Relaxed point defects in Er2OsPd (Fm-3m)

Each is one defect in a periodic cell, named by the atoms that it adds and removes. Nearby atoms may have rearranged, and its site needn't be the most stable one. Unless it was free, the lattice is the bulk crystal's, which may come from another functional.

One Os vacancy (Er24Os11Pd12), relaxed in r2SCAN:
47
Lattice="0 6.7811 -6.7811 0 -6.7811 -6.7811 -10.1717 0 10.1717" pbc="T T T"
Pd -0.008 0 -10.162
Er -1.699 -1.69 -8.472
Er -1.699 1.69 -8.472
Pd 0 -3.38 -6.781
Os -6.786 0 -6.762
Pd -3.398 0 -6.783
Os 0 0 -6.781
Pd 0 3.38 -6.781
Er -1.722 -5.066 -5.064
Er -5.071 -1.696 -5.08
Er -1.69 -1.692 -5.092
Er -5.071 1.696 -5.08
Er -1.69 1.692 -5.092
Er -1.722 5.066 -5.064
Os -6.795 -3.371 -3.391
Pd -3.383 -3.392 -3.39
Os 0 -3.391 -3.391
Pd -6.759 0 -3.394
Os -3.365 0 -3.37
Os -6.795 3.371 -3.391
Pd -3.383 3.392 -3.39
Os 0 3.391 -3.391
Er -5.086 -5.078 -1.695
Er -8.459 -1.718 -1.676
Er -5.086 -1.69 -1.695
Er -1.713 -1.718 -1.714
Er -8.459 1.718 -1.676
Er -5.086 1.69 -1.695
Er -1.713 1.718 -1.714
Er -5.086 5.078 -1.695
Pd -6.788 -3.392 0
Os -3.377 -3.371 0
Os -6.806 0 -0.021
Pd -3.412 0 0.003
Pd -6.788 3.392 0
Os -3.377 3.371 0
Er -8.45 -5.066 1.674
Er -8.481 -1.692 1.701
Er -5.101 -1.696 1.689
Er -8.481 1.692 1.701
Er -5.101 1.696 1.689
Er -8.45 5.066 1.674
Pd -6.774 0 3.392
Os -3.386 0 3.372
Er -8.473 -1.69 5.081
Er -8.473 1.69 5.081
Pd -10.163 0 6.771
